Relaxed structures: R-3c Al2O3(01-12) on P4/mmm K2PtCl4(001)

2 cells of Al2O3(01-12) on 1 of K2PtCl4(001), with [2-201] along [100]; the film is strained by +3.8% and −3.6% in the plane and +0.2% along its normal. The learned potential PET-MAD placed the film on the substrate, for up to three pairs of terminations. DFT then relaxed up to 6 Å on each side of the interface, with the rest of the substrate held and the rest of the film rigid, and the same atoms of each slab alone.

The interface (40 Al, 20 Cl, 10 K, 60 O and 5 Pt atoms), relaxed in r2SCAN+rVV10:
135
Lattice="6.9727 0 0 0 6.9727 0 0 0 51.2" pbc="T T F"
K 0.008 3.487 6.702
Cl 1.641 1.631 8.442
Cl 5.329 1.626 8.42
Cl 1.64 5.339 8.446
Cl 5.329 5.336 8.431
Pt 6.971 6.97 8.464
K 3.49 0 10.413
K 6.97 3.489 10.508
Pt 0 0 12.493
Cl 1.636 1.636 12.493
Cl 5.336 1.636 12.493
Cl 1.636 5.336 12.493
Cl 5.336 5.336 12.493
K 3.486 0 14.518
K 0 3.486 14.518
Pt 0 0 16.542
Cl 1.636 1.636 16.542
Cl 5.336 1.636 16.542
Cl 1.636 5.336 16.542
Cl 5.336 5.336 16.542
K 3.486 0 18.566
K 0 3.486 18.566
Pt 0 0 20.591
Cl 1.636 1.636 20.591
Cl 5.336 1.636 20.591
Cl 1.636 5.336 20.591
Cl 5.336 5.336 20.591
K 3.481 6.961 22.459
K 0 3.545 22.988
Cl 4.925 1.781 24.41
Cl 5.058 5.421 24.513
Pt 6.368 0.193 25.318
Cl 0.576 1.93 26.241
Cl 0.836 5.589 26.179
K 3.252 0.246 26.358
O 4.948 0.208 28.502
O 2.637 1.357 28.518
O 1.488 3.7 28.509
O 6.041 4.779 28.543
Al 0.949 2.02 28.787
Al 0.754 5.323 28.779
Al 4.291 1.863 28.991
Al 4.462 5.5 28.979
O 0.583 0.114 29.358
O 6.166 2.217 29.424
O 2.697 5.735 29.37
O 4.052 3.609 29.461
Al 2.383 0.405 30.178
Al 5.93 0.395 30.196
Al 2.368 3.884 30.179
Al 5.929 3.88 30.211
O 1.648 2.167 30.612
O 0.635 4.64 30.62
O 4.113 1.12 30.658
O 5.175 5.682 30.666
O 6.378 0.975 31.914
O 5.325 3.408 31.919
O 2.884 4.466 31.907
O 1.829 6.895 31.904
Al 1.116 1.688 32.291
Al 4.611 1.695 32.308
Al 1.124 5.186 32.294
Al 4.593 5.171 32.31
O 2.95 1.977 33.015
O 0.835 3.345 33.012
O 6.44 5.461 33.022
O 4.321 6.831 33.027
Al 2.662 0.138 33.713
Al 6.157 0.149 33.712
Al 2.671 3.635 33.712
Al 6.149 3.625 33.713
O 0.9 0.862 34.061
O 5.436 1.911 34.062
O 4.386 4.349 34.061
O 1.95 5.397 34.062
O 3.131 0.73 35.413
O 2.078 3.166 35.413
O 6.617 4.216 35.413
O 5.565 6.653 35.413
Al 1.368 1.45 35.763
Al 4.848 1.442 35.763
Al 1.361 4.928 35.763
Al 4.854 4.936 35.763
O 6.683 1.735 36.477
O 4.56 3.102 36.475
O 3.196 5.222 36.477
O 1.074 6.588 36.475
Al 2.902 3.384 37.192
Al 6.397 3.395 37.191
Al 2.911 6.881 37.191
Al 6.389 6.871 37.192
O 4.626 0.622 37.54
O 2.19 1.67 37.541
O 1.14 4.109 37.54
O 5.676 5.157 37.541
O 6.857 0.489 38.892
O 5.805 2.926 38.892
O 3.371 3.976 38.892
O 2.319 6.412 38.892
Al 1.602 1.201 39.242
Al 5.094 1.21 39.242
Al 1.608 4.696 39.242
Al 5.088 4.688 39.242
O 3.437 1.495 39.955
O 1.314 2.861 39.954
O 6.923 4.981 39.955
O 4.801 6.348 39.954
Al 6.629 3.143 40.666
Al 3.153 3.154 40.666
Al 3.143 6.629 40.666
Al 6.639 6.641 40.666
O 1.378 0.375 41.049
O 5.921 1.434 41.049
O 4.864 3.861 41.049
O 2.435 4.92 41.049
O 3.639 0.221 42.324
O 2.589 2.657 42.325
O 0.153 3.707 42.324
O 6.075 6.143 42.325
Al 1.845 0.946 42.777
Al 5.35 0.965 42.775
Al 5.332 4.432 42.777
Al 1.864 4.451 42.775
O 0.198 1.244 43.561
O 5.052 2.612 43.561
O 3.684 4.73 43.561
O 1.565 6.098 43.561
Al 3.286 2.791 44.055
Al 0.018 3.01 44.054
Al 6.772 6.278 44.055
Al 3.505 6.496 44.054
O 5.168 0.025 44.456
O 2.786 1.128 44.459
O 1.682 3.511 44.456
O 6.273 4.614 44.459

The strained slab of R-3c Al2O3(01-12) alone (40 Al and 60 O atoms), relaxed in r2SCAN+rVV10:
100
Lattice="6.9727 0 0 0 6.9727 0 0 0 30.24" pbc="T T F"
O 4.957 0.22 7.146
O 2.575 1.324 7.146
O 1.471 3.706 7.146
O 6.061 4.81 7.146
Al 4.239 1.827 7.545
Al 0.968 2.042 7.545
Al 0.753 5.313 7.545
Al 4.454 5.528 7.545
O 0.571 0.106 8.044
O 6.175 2.224 8.044
O 4.058 3.592 8.044
O 2.689 5.71 8.044
Al 2.392 0.388 8.822
Al 5.893 0.403 8.822
Al 2.406 3.89 8.822
Al 5.878 3.875 8.822
O 4.101 1.131 9.276
O 1.664 2.18 9.276
O 0.615 4.617 9.276
O 5.15 5.666 9.276
O 6.364 0.975 10.546
O 5.307 3.403 10.546
O 2.878 4.462 10.546
O 1.821 6.889 10.546
Al 1.103 1.682 10.938
Al 4.598 1.692 10.938
Al 1.112 5.179 10.938
Al 4.589 5.169 10.938
O 2.941 1.971 11.655
O 0.824 3.341 11.654
O 6.427 5.458 11.655
O 4.31 6.827 11.654
Al 2.651 0.134 12.349
Al 6.146 0.144 12.347
Al 2.66 3.631 12.347
Al 6.138 3.62 12.349
O 0.889 0.858 12.697
O 5.425 1.906 12.698
O 4.375 4.344 12.697
O 1.939 5.393 12.698
O 3.12 0.725 14.049
O 2.067 3.162 14.048
O 6.606 4.211 14.049
O 5.554 6.648 14.048
Al 1.357 1.445 14.399
Al 4.837 1.437 14.399
Al 1.351 4.923 14.399
Al 4.843 4.932 14.399
O 6.672 1.731 15.112
O 4.55 3.097 15.111
O 3.185 5.217 15.112
O 1.063 6.583 15.111
Al 2.891 3.38 15.828
Al 6.387 3.39 15.826
Al 2.9 6.877 15.826
Al 6.378 6.866 15.828
O 4.615 0.618 16.175
O 2.179 1.666 16.177
O 1.129 4.104 16.175
O 5.665 5.152 16.177
O 6.846 0.485 17.528
O 5.794 2.922 17.527
O 3.36 3.971 17.528
O 2.308 6.408 17.527
Al 1.591 1.197 17.877
Al 5.083 1.205 17.877
Al 1.597 4.691 17.877
Al 5.077 4.683 17.877
O 3.426 1.49 18.591
O 1.303 2.857 18.59
O 6.912 4.977 18.591
O 4.79 6.343 18.59
Al 3.142 3.15 19.302
Al 6.619 3.138 19.301
Al 3.132 6.625 19.301
Al 6.628 6.636 19.302
O 1.367 0.37 19.684
O 5.91 1.43 19.685
O 4.854 3.856 19.684
O 2.424 4.916 19.685
O 3.628 0.217 20.96
O 2.578 2.652 20.961
O 0.142 3.703 20.96
O 6.064 6.138 20.961
Al 1.834 0.941 21.412
Al 5.339 0.96 21.411
Al 1.853 4.447 21.411
Al 5.321 4.428 21.412
O 0.187 1.239 22.197
O 5.041 2.607 22.197
O 3.673 4.726 22.197
O 1.554 6.094 22.197
Al 3.275 2.787 22.691
Al 0.007 3.005 22.69
Al 6.761 6.273 22.691
Al 3.494 6.492 22.69
O 5.157 0.02 23.092
O 2.775 1.123 23.095
O 1.671 3.506 23.092
O 6.262 4.609 23.095
